Relaxed crystal structures

Sn3Se5 (P-6m2), relaxed in r2SCAN+rVV10:
{"group": "P-6m2", "cell": {"a": 3.861, "c": 16.077}, "sites": [["Sn", "1a", 0, 0, 0], ["Sn", "2h", "1/3", "2/3", 0.3793], ["Se", "1b", 0, 0, 0.5], ["Se", "2h", "1/3", "2/3", 0.1057], ["Se", "2i", "2/3", "1/3", 0.2845]]}

Sn3Se5 (P21/m), relaxed in r2SCAN+rVV10:
{"group": "P2_1/m", "cell": {"a": 6.82, "b": 3.922, "c": 16.177, "beta": 98.5}, "sites": [["Sn", "2e", 0.0494, 0.25, 0.9043], ["Sn", "2e", 0.1573, 0.75, 0.715], ["Sn", "2e", 0.2589, 0.25, 0.5088], ["Se", "2e", 0.2466, 0.75, 0.001], ["Se", "2e", 0.3519, 0.25, 0.8088], ["Se", "2e", 0.4556, 0.75, 0.6082], ["Se", "2e", 0.8551, 0.75, 0.8055], ["Se", "2e", 0.954, 0.25, 0.6067]]}

Sn3Se5 (Pm), relaxed in r2SCAN+rVV10:
{"group": "Pm", "cell": {"a": 13.269, "b": 3.888, "c": 24.676, "beta": 90.46}, "sites": [["Sn", "1a", 0, 0, 0], ["Sn", "1b", 0.2499, 0.5, 0], ["Sn", "1a", 0.5, 0, -0.0001], ["Sn", "1b", 0.75, 0.5, 0], ["Se", "1a", 0.1677, 0, 0.0635], ["Se", "1b", 0.4179, 0.5, 0.0634], ["Se", "1a", 0.6679, 0, 0.0635], ["Se", "1b", 0.9178, 0.5, 0.0635], ["Se", "1a", 0.8321, 0, 0.9364], ["Se", "1b", 0.0823, 0.5, 0.9365], ["Se", "1a", 0.3322, 0, 0.9364], ["Se", "1b", 0.5822, 0.5, 0.9364], ["Sn", "1a", 0.0044, 0, 0.2516], ["Sn", "1b", 0.2537, 0.5, 0.2498], ["Sn", "1a", 0.5039, 0, 0.2482], ["Sn", "1b", 0.755, 0.5, 0.251], ["Se", "1a", 0.1737, 0, 0.315], ["Se", "1b", 0.4214, 0.5, 0.3131], ["Se", "1a", 0.6705, 0, 0.3143], ["Se", "1b", 0.922, 0.5, 0.316], ["Se", "1a", 0.8367, 0, 0.188], ["Se", "1b", 0.0856, 0.5, 0.1877], ["Se", "1a", 0.335, 0, 0.1861], ["Se", "1b", 0.5882, 0.5, 0.1862], ["Sn", "1a", -0.0041, 0, 0.7501], ["Sn", "1b", 0.2449, 0.5, 0.7493], ["Sn", "1a", 0.4948, 0, 0.7489], ["Sn", "1b", 0.7474, 0.5, 0.751], ["Se", "1a", 0.1637, 0, 0.8129], ["Se", "1b", 0.4138, 0.5, 0.812], ["Se", "1a", 0.662, 0, 0.8129], ["Se", "1b", 0.9147, 0.5, 0.814], ["Se", "1a", 0.8291, 0, 0.6862], ["Se", "1b", 0.0766, 0.5, 0.6853], ["Se", "1a", 0.3271, 0, 0.6846], ["Se", "1b", 0.5793, 0.5, 0.6852], ["Sn", "1a", 0.0578, 0, 0.4373], ["Sn", "1a", 0.3947, 0, 0.4308], ["Sn", "1a", 0.7257, 0, 0.4486], ["Se", "1b", 0.2056, 0.5, 0.4495], ["Se", "1b", 0.5458, 0.5, 0.4417], ["Se", "1b", 0.8728, 0.5, 0.4585], ["Se", "1a", 0.0454, 0, 0.5503], ["Se", "1a", 0.3779, 0, 0.5423], ["Se", "1a", 0.703, 0, 0.5591], ["Sn", "1b", 0.2298, 0.5, 0.56], ["Sn", "1b", 0.5541, 0.5, 0.5553], ["Sn", "1b", 0.9004, 0.5, 0.5689]]}

Sn3Se5 (Pnma), relaxed in r2SCAN+rVV10:
{"group": "Pnma", "cell": {"a": 26.408, "b": 3.867, "c": 9.087}, "sites": [["Sn", "4c", 0.0441, 0.25, 0.1287], ["Sn", "4c", 0.1272, 0.75, 0.4018], ["Sn", "4c", 0.2112, 0.25, 0.6781], ["Se", "4c", 0.9723, 0.75, 0.1638], ["Se", "4c", 0.0557, 0.25, 0.425], ["Se", "4c", 0.1389, 0.75, 0.6971], ["Se", "4c", 0.1168, 0.75, 0.1046], ["Se", "4c", 0.1992, 0.25, 0.3746]]}

Sn3Se5 (R-3m), relaxed in r2SCAN+rVV10:
{"group": "R-3m", "cell": {"a": 3.915, "c": 47.197}, "sites": [["Sn", "3a", 0, 0, 0], ["Sn", "6c", 0, 0, 0.1277], ["Se", "3b", 0, 0, 0.5], ["Se", "6c", 0, 0, 0.3662], ["Se", "6c", 0, 0, 0.7623]]}

Sn3Se5 (C2/m), relaxed in r2SCAN+rVV10:
{"group": "C2/m", "cell": {"a": 14.271, "b": 3.875, "c": 16.083, "beta": 104.08}, "sites": [["Sn", "4i", 0.2799, 0, 0.9073], ["Sn", "4i", 0.841, 0, 0.7224], ["Sn", "4i", 0.4046, 0, 0.5347], ["Se", "4i", 0.8701, 0, 0.0173], ["Se", "4i", 0.4301, 0, 0.8314], ["Se", "4i", 0.9897, 0, 0.6468], ["Se", "4i", 0.6905, 0, 0.7971], ["Se", "4i", 0.2499, 0, 0.6112]]}

Sn3Se5 (P21/m), relaxed in r2SCAN+rVV10:
{"group": "P2_1/m", "cell": {"a": 6.34, "b": 3.868, "c": 17.628, "beta": 97.29}, "sites": [["Sn", "2e", 0.9658, 0.25, 0.9056], ["Sn", "2e", 0.8925, 0.75, 0.7189], ["Sn", "2e", 0.7364, 0.75, 0.5058], ["Se", "2e", 0.2366, 0.75, 0.968], ["Se", "2e", 0.1685, 0.25, 0.779], ["Se", "2e", 0.1333, 0.75, 0.5891], ["Se", "2e", 0.6929, 0.75, 0.8439], ["Se", "2e", 0.6516, 0.25, 0.6473]]}

Sn3Se5 (C2/m), relaxed in r2SCAN+rVV10:
{"group": "C2/m", "cell": {"a": 14.305, "b": 3.884, "c": 77.25, "beta": 93.84}, "sites": [["Sn", "4i", 0.2987, 0, 0.9812], ["Sn", "4i", 0.896, 0, 0.9437], ["Sn", "4i", 0.4933, 0, 0.9062], ["Sn", "4i", 0.0906, 0, 0.8687], ["Sn", "4i", 0.6879, 0, 0.8312], ["Sn", "4i", 0.2852, 0, 0.7938], ["Sn", "4i", 0.8826, 0, 0.7563], ["Sn", "4i", 0.48, 0, 0.7188], ["Sn", "4i", 0.0774, 0, 0.6814], ["Sn", "4i", 0.6773, 0, 0.6443], ["Sn", "4i", 0.2772, 0, 0.6058], ["Sn", "4i", 0.4865, 0, 0.5939], ["Sn", "4i", 0.084, 0, 0.5548], ["Sn", "4i", 0.2969, 0, 0.5445], ["Sn", "4i", 0.8927, 0, 0.5049], ["Se", "4i", 0.8664, 0, 0.0035], ["Se", "4i", 0.4637, 0, 0.9659], ["Se", "4i", 0.061, 0, 0.9284], ["Se", "4i", 0.6584, 0, 0.8909], ["Se", "4i", 0.2557, 0, 0.8534], ["Se", "4i", 0.8531, 0, 0.8159], ["Se", "4i", 0.4505, 0, 0.7784], ["Se", "4i", 0.0479, 0, 0.7409], ["Se", "4i", 0.6454, 0, 0.7035], ["Se", "4i", 0.2435, 0, 0.6661], ["Se", "4i", 0.839, 0, 0.6287], ["Se", "4i", 0.731, 0, 0.959], ["Se", "4i", 0.3283, 0, 0.9215], ["Se", "4i", 0.9256, 0, 0.884], ["Se", "4i", 0.523, 0, 0.8465], ["Se", "4i", 0.1203, 0, 0.809], ["Se", "4i", 0.7177, 0, 0.7715], ["Se", "4i", 0.3151, 0, 0.7339], ["Se", "4i", 0.9126, 0, 0.6964], ["Se", "4i", 0.5113, 0, 0.6589], ["Se", "4i", 0.1082, 0, 0.6213], ["Se", "4i", 0.651, 0, 0.5779], ["Se", "4i", 0.9176, 0, 0.5708], ["Se", "4i", 0.4611, 0, 0.5283], ["Se", "4i", 0.728, 0, 0.5211]]}

Sn3Se5 (P-3m1), relaxed in r2SCAN+rVV10:
{"group": "P-3m1", "cell": {"a": 3.871, "c": 32.969}, "sites": [["Sn", "2d", "1/3", "2/3", 0.0353], ["Sn", "2c", 0, 0, 0.2201], ["Sn", "2c", 0, 0, 0.4066], ["Se", "2c", 0, 0, 0.0805], ["Se", "2d", "2/3", "1/3", 0.1723], ["Se", "2d", "1/3", "2/3", 0.2672], ["Se", "2d", "2/3", "1/3", 0.3591], ["Se", "2d", "1/3", "2/3", 0.4539]]}

Sn3Se5 (Pnma), relaxed in r2SCAN+rVV10:
{"group": "Pnma", "cell": {"a": 9.138, "b": 3.869, "c": 25.129}, "sites": [["Sn", "4c", 0.1337, 0.25, 0.0442], ["Sn", "4c", 0.407, 0.75, 0.1339], ["Sn", "4c", 0.6887, 0.25, 0.221], ["Se", "4c", 0.9296, 0.75, 0.0618], ["Se", "4c", 0.1991, 0.25, 0.1513], ["Se", "4c", 0.4833, 0.75, 0.2387], ["Se", "4c", 0.3376, 0.75, 0.0292], ["Se", "4c", 0.6045, 0.25, 0.1136]]}

Sn3Se5 (P21/m), relaxed in r2SCAN+rVV10:
{"group": "P2_1/m", "cell": {"a": 6.298, "b": 3.872, "c": 87.702, "beta": 92.7}, "sites": [["Sn", "2e", 0.988, 0.25, 0.9812], ["Sn", "2e", 0.9641, 0.75, 0.9435], ["Sn", "2e", 0.9402, 0.25, 0.9059], ["Sn", "2e", 0.9162, 0.75, 0.8683], ["Sn", "2e", 0.8923, 0.25, 0.8306], ["Sn", "2e", 0.8684, 0.75, 0.793], ["Sn", "2e", 0.8446, 0.25, 0.7554], ["Sn", "2e", 0.8205, 0.75, 0.7178], ["Sn", "2e", 0.7971, 0.25, 0.6801], ["Sn", "2e", 0.7702, 0.75, 0.6429], ["Sn", "2e", 0.6641, 0.75, 0.5996], ["Sn", "2e", 0.2041, 0.25, 0.5991], ["Sn", "2e", 0.9388, 0.75, 0.5487], ["Sn", "2e", 0.4893, 0.25, 0.5504], ["Sn", "2e", 0.2239, 0.75, 0.4986], ["Se", "2e", 0.2459, 0.75, 0.9937], ["Se", "2e", 0.222, 0.25, 0.9561], ["Se", "2e", 0.198, 0.75, 0.9184], ["Se", "2e", 0.1741, 0.25, 0.8808], ["Se", "2e", 0.1502, 0.75, 0.8431], ["Se", "2e", 0.1263, 0.25, 0.8055], ["Se", "2e", 0.1024, 0.75, 0.7678], ["Se", "2e", 0.0785, 0.25, 0.7302], ["Se", "2e", 0.0545, 0.75, 0.6926], ["Se", "2e", 0.0328, 0.25, 0.6549], ["Se", "2e", 0.0433, 0.75, 0.6171], ["Se", "2e", 0.7302, 0.75, 0.9686], ["Se", "2e", 0.7062, 0.25, 0.931], ["Se", "2e", 0.6823, 0.75, 0.8933], ["Se", "2e", 0.6583, 0.25, 0.8557], ["Se", "2e", 0.6343, 0.75, 0.8181], ["Se", "2e", 0.6104, 0.25, 0.7804], ["Se", "2e", 0.5864, 0.75, 0.7428], ["Se", "2e", 0.5626, 0.25, 0.7051], ["Se", "2e", 0.5373, 0.75, 0.6675], ["Se", "2e", 0.5515, 0.25, 0.628], ["Se", "2e", 0.8288, 0.25, 0.5814], ["Se", "2e", 0.3123, 0.75, 0.5675], ["Se", "2e", 0.1132, 0.25, 0.5314], ["Se", "2e", 0.5948, 0.75, 0.5182]]}

Sn3Se5 (C2/m), relaxed in r2SCAN+rVV10:
{"group": "C2/m", "cell": {"a": 6.773, "b": 19.573, "c": 6.866, "beta": 109.53}, "sites": [["Sn", "2a", 0, 0, 0], ["Sn", "2d", 0, 0.5, 0.5], ["Sn", "4g", 0, 0.2065, 0], ["Sn", "4g", 0, 0.3969, 0], ["Se", "4i", 0.2508, 0, 0.7538], ["Se", "8j", 0.2456, 0.3959, 0.7507], ["Se", "8j", 0.2483, 0.1992, 0.752]]}

Sn3Se5 (P21/m), relaxed in r2SCAN+rVV10:
{"group": "P2_1/m", "cell": {"a": 6.283, "b": 3.862, "c": 17.951, "beta": 97.12}, "sites": [["Sn", "2e", 0.0312, 0.25, 0.0926], ["Sn", "2e", 0.1751, 0.25, 0.4657], ["Sn", "2e", 0.9061, 0.25, 0.7229], ["Se", "2e", 0.1983, 0.25, 0.8461], ["Se", "2e", 0.3255, 0.25, 0.2168], ["Se", "2e", 0.6033, 0.25, 0.5973], ["Se", "2e", 0.7386, 0.25, 0.9685], ["Se", "2e", 0.8735, 0.25, 0.3402]]}
